Relaxed structures from a DFT study of a regular Al-O bond near the interface of amorphous Al2O3 on amorphous In3GaZn2O8

They can include metastable forms and reference structures, such as a clean host or a free molecule. Learned potentials proposed many of the starting structures, and made any amorphous part.

A reaction's end (Al52FGa10HIn30O158Zn20), relaxed in HSE06:
272
Lattice="11 0 0 0 11 0 0 0 26.1985" pbc="T T T"
O 0.426 10.117 0.191
In 8.29 3.574 0.26
O 7.477 9.544 0.321
In 2.585 3.76 0.629
O 5.448 7.185 0.626
Zn 3.595 0.363 0.783
Zn 6.925 0.296 0.875
O 9.303 5.164 1.032
Ga 5.745 5.308 0.979
O 5.985 3.212 1.093
In 3.429 7.464 1.106
O 1.301 7.724 1.129
In 9.328 9.086 1.095
O 3.865 5.211 1.402
In 0.126 6.011 1.459
Zn 0.01 2.45 1.6
O 9.132 2.301 1.655
O 3.258 9.69 1.742
O 3.293 2.059 1.921
Zn 1.322 9.751 1.955
O 1.044 4.003 2.239
O 9.44 7.496 2.425
O 5.817 0.174 2.468
O 0.84 0.837 2.559
O 8.848 10.529 2.572
O 6.523 5.676 2.716
Zn 8.457 5.719 2.682
In 5.361 2.193 2.758
O 3.892 7.27 3.157
Zn 4.129 5.195 3.4
Ga 10.319 0.108 3.498
Ga 2.334 1.549 3.469
Zn 8.853 2.738 3.496
O 0.568 6.514 3.619
In 4.245 9.45 3.58
O 0.245 9.464 3.632
O 7.153 1.987 3.946
O 9.442 4.508 4.011
Ga 10.191 7.742 4.12
O 4.727 3.535 4.186
O 6.132 8.936 4.161
In 7.24 10.717 4.158
O 3.456 0.326 4.306
In 0.643 4.436 4.309
Zn 2.312 7.103 4.319
O 10.011 1.507 4.593
In 6.432 6.909 4.56
O 2.659 5.266 4.824
O 1.759 2.592 4.875
O 8.531 7.155 5.014
O 2.938 8.7 5.241
Zn 1.185 9.505 5.38
In 6.305 2.895 5.617
O 8.808 10.187 5.587
O 6.855 5.006 5.665
O 10.832 8.118 5.891
Zn 4.306 0.512 6.037
O 6.325 0.496 5.981
In 8.956 4.996 6.045
In 3.12 3.89 6.21
O 0.099 4.871 6.28
O 5.177 6.96 6.258
In 9.151 1.065 6.469
Zn 1.165 1.598 6.519
O 4.511 2.394 6.602
O 8.106 2.957 6.746
In 8.869 8.419 6.831
O 1.158 10.666 6.872
Zn 0.363 6.587 7.062
In 3.892 8.261 7.122
Zn 5.859 5.485 7.298
O 10.597 2.039 7.484
O 9.342 6.429 7.636
O 4.311 10.295 7.602
O 2.124 2.831 7.742
O 1.778 7.767 7.862
O 7.175 8.755 7.976
In 6.434 10.766 7.991
O 4.17 4.717 8.065
Ga 0.93 9.473 8.22
O 8.358 0.56 8.38
In 4 2.535 8.693
In 7.775 2.775 8.841
O 10.179 9.156 8.797
O 5.951 1.716 8.917
O 6.819 4.822 8.904
In 0.364 3.006 9.1
Zn 8.63 5.594 9.239
O 4.37 8.03 9.217
O 9.432 3.838 9.7
Zn 2.261 7.512 9.808
O 1.827 9.647 9.832
In 6.551 8.153 9.871
In 3.959 10.099 9.852
O 3.279 1.06 9.977
In 4.809 5.209 10.031
In 9.271 0.079 10.162
O 6.067 10.18 10.176
O 10.876 1.307 10.331
Ga 10.136 8.059 10.339
O 1.802 3.764 10.376
O 8.489 7.198 10.4
O 0.511 6.917 10.625
Zn 1.527 0.44 10.662
O 4.601 3.262 10.702
Zn 5.953 1.643 10.919
O 7.968 1.669 10.87
O 3.192 6.314 11.037
O 5.989 6.512 11.12
O 9.828 9.518 11.517
Ga 2.968 2.806 11.555
In 1.401 5.328 11.829
In 9.211 2.961 11.858
O 3.71 9.527 12.011
Zn 7.845 6.401 12.14
O 2.093 1.345 12.303
In 4.464 7.478 12.276
O 10.845 3.98 12.404
O 7.931 4.531 12.586
O 5.346 1.216 12.685
O 6.208 8.538 12.712
O 2.884 4.128 12.837
Zn 5.512 10.328 12.79
O 10.023 1.418 13.314
Ga 9.903 8.968 13.298
O 8.676 7.584 13.497
Ga 0.843 1.45 13.604
O 0.607 8.386 13.743
In 2.452 9.434 13.654
O 0.862 5.675 13.978
O 3.404 7.509 14.002
Al 10.946 4.215 14.126
Ga 5.896 2.035 14.206
O 5.675 3.878 14.244
Al 7.524 4.205 14.272
Zn 3.851 4.488 14.355
O 7.7 2.407 14.463
In 7.104 8.493 14.59
O 1.354 10.959 14.561
O 0.923 2.892 14.748
O 6.349 10.443 14.677
O 9.418 9.935 14.82
Al 0.732 7.079 14.939
O 9.427 4.498 14.974
In 9.138 1.082 15.211
O 7.269 5.683 15.353
O 3.042 9.358 15.719
Al 3.628 7.612 15.848
O 5.243 1.558 15.925
O 4.045 5.746 15.912
Al 8.966 5.939 15.931
O 10.189 7.239 15.852
O 5.614 7.656 15.949
O 1.908 6.848 16.201
Al 6.146 0.05 16.291
O 2.994 3.51 16.3
Al 9.753 8.949 16.289
Al 1.809 10.513 16.262
Al 5.766 5.831 16.397
Al 1.206 2.638 16.506
O 8.066 8.472 16.613
O 10.369 2.068 16.701
Al 2.378 5.176 16.706
O 7.823 0.404 16.79
O 2.016 1.13 16.893
O 0.272 9.707 16.932
Al 4.533 2.852 16.954
O 0.633 4.301 17.085
O 5.732 4.161 17.233
O 5.493 9.832 17.388
Al 9.765 3.561 17.452
O 8.884 5.135 17.505
Al 6.532 8.259 17.486
O 3.841 7.745 17.85
O 8.035 2.872 17.871
O 6.623 6.386 17.968
Al 7.267 4.453 18.118
O 2.579 10.245 18.209
Al 4.08 9.397 18.336
Al 7.907 1.21 18.354
O 4.187 1.999 18.439
O 2.532 5.304 18.459
Al 2.519 1.116 18.712
Al 0.824 9.612 18.666
O 1.417 2.571 18.832
Al 2.703 6.966 18.941
Al 1.086 4.37 19.076
O 1.307 7.983 19.135
O 6.461 0.585 19.171
O 6.809 8.532 19.24
O 10.176 3.493 19.25
O 10.153 9.098 19.293
O 9.322 0.88 19.376
O 0.021 5.733 19.518
O 0.785 0.206 19.558
Al 10.881 1.846 19.551
Al 7.205 6.808 19.695
Al 5.05 1.517 19.939
O 7.507 4.742 19.88
Al 10.659 7.442 19.912
Al 9.41 5.053 20.037
O 8.918 6.819 20.024
O 4.517 9.371 20.125
Al 6.361 9.979 20.289
Al 9.473 10.355 20.277
O 3.341 0.87 20.399
O 3.44 6.794 20.529
O 5.878 2.828 20.912
O 1.807 4.336 20.902
O 5.926 6.38 20.87
O 7.96 10.202 21.069
O 0.437 1.902 21.284
Al 6.09 4.627 21.31
Al 4.824 7.752 21.316
O 5.555 0.367 21.394
Al 0.952 0.188 21.458
O 2.068 9.824 21.543
Al 3.783 10.464 21.486
Al 2.956 5.5 21.603
O 0.184 7.419 21.612
O 10.409 10.415 21.745
O 9.748 4.71 21.778
O 6.142 8.804 21.928
Al 1.406 3.08 22.07
Al 6.428 1.713 22.246
O 4.339 4.563 22.175
Al 1.716 8.163 22.403
Al 0.212 5.735 22.459
O 3.625 8.289 22.586
Al 7.544 9.511 22.631
O 8.149 2.084 22.708
O 7.05 4.546 22.825
O 1.95 6.31 22.781
Al 8.674 3.823 22.89
O 2.788 2.404 22.972
F 8.145 6.651 23.068
O 0.69 4.046 23.302
O 3.957 10.895 23.302
O 1.008 0.437 23.438
Al 10.466 10.003 23.441
Al 4.152 3.405 23.497
O 8.966 8.984 23.506
O 7.003 10.959 23.63
O 5.541 2.311 23.672
Al 2.647 0.873 23.869
O 5.202 6.535 23.936
O 0.776 8.841 23.853
O 10.424 6.208 24.022
Al 6.769 5.861 24.137
Al 8.314 1.115 24.23
Al 4.164 7.871 24.21
Al 9.147 7.443 24.411
Al 5.358 10.776 24.384
O 9.325 3.681 24.539
O 9.819 0.292 24.579
H 0.098 6.165 24.718
Al 0.065 3.832 24.914
O 5.343 9.091 24.861
Al 0.526 0.628 25.35
O 4.009 3.422 25.268
O 7.622 7.106 25.258
O 2.797 7.988 25.323
O 6.607 4.662 25.527
O 2.351 0.732 25.552
O 7.452 1.791 25.605
Al 5.674 2.589 25.571
Al 0.997 8.474 25.627
O 5.172 0.773 25.842
O 0.361 2.338 25.829
O 10.207 7.927 25.791
O 1.003 4.958 25.923
Al 6.488 8.239 25.929
